Relaxed structures: Fm-3m Li2Se(111) on P63/mmc Na3P(0001)

4 cells of Li2Se(111) on 3 of Na3P(0001), with [1-10] along [1-100]; the film is strained by +0.8% and +0.8% in the plane and −0.2% along its normal. The learned potential PET-MAD placed the film on the substrate, for up to three pairs of terminations. DFT then relaxed up to 6 Å on each side of the interface, with the rest of the substrate held and the rest of the film rigid, and the same atoms of each slab alone.

The interface (48 Li, 54 Na, 18 P and 24 Se atoms), relaxed in r2SCAN+rVV10:
144
Lattice="0 8.4854 0 -7.3486 -4.2427 0 0 0 60.48" pbc="T T F"
Na -4.898 -2.825 7.807
Na -7.347 1.418 7.807
Na -2.448 1.418 7.807
P -2.451 -1.414 9.225
P -4.901 2.829 9.225
P -0.002 2.829 9.225
Na -4.899 0 9.291
Na 0.001 0 9.291
Na -2.449 4.243 9.291
Na -4.906 -2.831 10.739
Na -2.457 1.411 10.739
Na -0.007 5.654 10.739
Na -2.461 -1.415 12.128
Na -4.911 2.828 12.128
Na -0.012 2.828 12.128
P -4.899 -2.829 13.602
Na -4.899 0 13.602
Na 0 0 13.602
P -2.449 1.414 13.602
Na -2.449 4.243 13.602
P 0 5.657 13.602
Na -2.449 -1.414 15.073
Na -4.899 2.829 15.073
Na 0 2.829 15.073
Na -4.899 -2.829 16.498
Na -2.449 1.414 16.498
Na 0 5.657 16.498
P -2.449 -1.414 17.969
Na -4.899 0 17.969
Na 0 0 17.969
P -4.899 2.829 17.969
P 0 2.829 17.969
Na -2.449 4.243 17.969
Na -4.899 -2.829 19.44
Na -2.449 1.414 19.44
Na 0 5.657 19.44
Na -2.449 -1.414 20.865
Na -4.899 2.829 20.865
Na 0 2.829 20.865
P -4.899 -2.829 22.336
Na -4.899 0 22.336
Na 0 0 22.336
P -2.449 1.414 22.336
Na -2.449 4.243 22.336
P 0 5.657 22.336
Na -2.449 -1.414 23.807
Na -4.899 2.829 23.807
Na 0 2.829 23.807
Na -4.899 -2.829 25.233
Na -2.449 1.414 25.233
Na 0 5.657 25.233
P -2.449 -1.414 26.704
Na -4.899 0 26.704
Na 0 0 26.704
P -4.899 2.829 26.704
P 0 2.829 26.704
Na -2.449 4.243 26.704
Na -2.416 1.4 28.142
Na -4.928 5.634 28.14
Na -0.008 5.691 28.145
Na -2.654 -1.532 29.642
Na -4.694 2.713 29.625
Na -0.007 3.062 29.631
Na -0.011 -0.006 30.18
P -2.409 1.397 31.002
P -4.95 5.62 30.988
P -0.007 5.704 31.004
Na -4.901 -0.004 31.391
Na -2.45 4.254 31.399
Na -7.342 -2.171 32.485
Na -1.796 -1.034 32.531
Na -5.547 3.181 32.473
Li -2.908 1.894 33.434
Li -4.318 5.85 33.419
Li -0.121 5.026 33.467
Se -2.459 4.312 34.559
Se -6.132 -2.049 35.018
Se -2.414 0.087 35.041
Se -6.153 2.217 35.03
Li -7.342 -4.157 35.281
Li -4.887 0.088 35.714
Li -1.259 2.398 35.74
Li -4.713 4.244 35.742
Li -1.382 6.316 35.738
Li -6.097 -2.017 37.517
Li -2.475 0.098 37.53
Li -6.128 2.169 37.525
Li -2.452 4.324 37.522
Se -4.887 4.321 38.349
Se -4.899 0.085 38.389
Se -1.224 2.224 38.352
Se -1.241 6.437 38.353
Li -3.674 -2.035 39.221
Li 0 0.086 39.221
Li -3.674 2.207 39.221
Li 0 4.329 39.221
Li -4.899 0.086 40.937
Li -1.225 2.208 40.937
Li -4.899 4.329 40.937
Li -1.225 6.45 40.937
Se -3.674 -2.035 41.794
Se 0 0.086 41.794
Se -3.674 2.207 41.794
Se 0 4.329 41.794
Li -6.124 -2.035 42.652
Li -2.45 0.086 42.652
Li -6.124 2.208 42.652
Li -2.45 4.329 42.652
Li -3.674 -2.035 44.367
Li 0 0.086 44.367
Li -3.674 2.207 44.367
Li 0 4.329 44.367
Se -6.124 -2.035 45.224
Se -2.45 0.086 45.224
Se -6.124 2.208 45.224
Se -2.45 4.329 45.224
Li -4.899 0.086 46.082
Li -1.225 2.208 46.082
Li -4.899 4.329 46.082
Li -1.225 6.45 46.082
Li -6.124 -2.035 47.797
Li -2.45 0.086 47.797
Li -6.124 2.208 47.797
Li -2.45 4.329 47.797
Se -4.902 0.084 48.636
Se -1.228 2.206 48.636
Se -4.902 4.327 48.636
Se -1.228 6.448 48.636
Li -3.676 -2.039 49.5
Li -0.002 0.083 49.5
Li -3.676 2.204 49.5
Li -0.002 4.325 49.5
Li -4.895 0.088 51.193
Li -1.22 2.209 51.193
Li -4.895 4.33 51.193
Li -1.22 6.452 51.193
Se -7.348 -4.161 52.083
Se -3.674 -2.04 52.083
Se -7.348 0.082 52.083
Se -3.674 2.203 52.083
Li -6.123 -2.038 52.736
Li -2.449 0.084 52.736
Li -6.123 2.205 52.736
Li -2.449 4.326 52.736

The strained slab of Fm-3m Li2Se(111) alone (48 Li and 24 Se atoms), relaxed in r2SCAN+rVV10:
72
Lattice="0 8.4854 0 -7.3486 -4.2427 0 0 0 32" pbc="T T F"
Li -3.679 -2.034 6.785
Li -0.007 0.089 6.786
Li -3.679 2.209 6.78
Li -0.001 4.33 6.784
Se -6.128 -2.036 7.428
Se -2.455 0.086 7.43
Se -6.128 2.207 7.428
Se -2.453 4.329 7.427
Li -4.899 0.086 8.309
Li -1.229 2.208 8.31
Li -4.905 4.327 8.308
Li -1.229 6.445 8.309
Li -6.132 -2.036 10.004
Li -2.456 0.084 10.007
Li -6.131 2.207 10.006
Li -2.46 4.327 10.005
Se -4.902 0.086 10.867
Se -1.226 2.205 10.868
Se -4.902 4.325 10.867
Se -1.23 6.447 10.868
Li -3.678 -2.038 11.706
Li -0.004 0.084 11.706
Li -3.678 2.205 11.706
Li -0.004 4.326 11.706
Li -4.903 0.084 13.421
Li -1.228 2.205 13.421
Li -4.903 4.326 13.421
Li -1.228 6.448 13.421
Se -3.678 -2.038 14.279
Se -0.004 0.084 14.279
Se -3.678 2.205 14.279
Se -0.004 4.326 14.279
Li -6.127 -2.038 15.136
Li -2.453 0.084 15.136
Li -6.127 2.205 15.136
Li -2.453 4.326 15.136
Li -3.678 -2.038 16.851
Li -0.004 0.084 16.851
Li -3.678 2.205 16.851
Li -0.004 4.326 16.851
Se -6.127 -2.038 17.709
Se -2.453 0.084 17.709
Se -6.127 2.205 17.709
Se -2.453 4.326 17.709
Li -4.903 0.084 18.567
Li -1.228 2.205 18.567
Li -4.903 4.326 18.567
Li -1.228 6.448 18.567
Li -6.127 -2.038 20.282
Li -2.453 0.084 20.282
Li -6.127 2.205 20.282
Li -2.453 4.326 20.282
Se -4.905 0.082 21.121
Se -1.231 2.203 21.121
Se -4.905 4.324 21.121
Se -1.231 6.446 21.121
Li -3.68 -2.041 21.985
Li -0.005 0.08 21.985
Li -3.68 2.201 21.985
Li -0.005 4.323 21.985
Li -4.898 0.085 23.678
Li -1.224 2.206 23.678
Li -4.898 4.328 23.678
Li -1.224 6.449 23.678
Se -3.677 -2.042 24.567
Se -0.003 0.079 24.567
Se -3.677 2.2 24.567
Se -0.003 4.322 24.567
Li -6.127 -2.04 25.22
Li -2.452 0.081 25.22
Li -6.127 2.202 25.22
Li -2.452 4.324 25.22
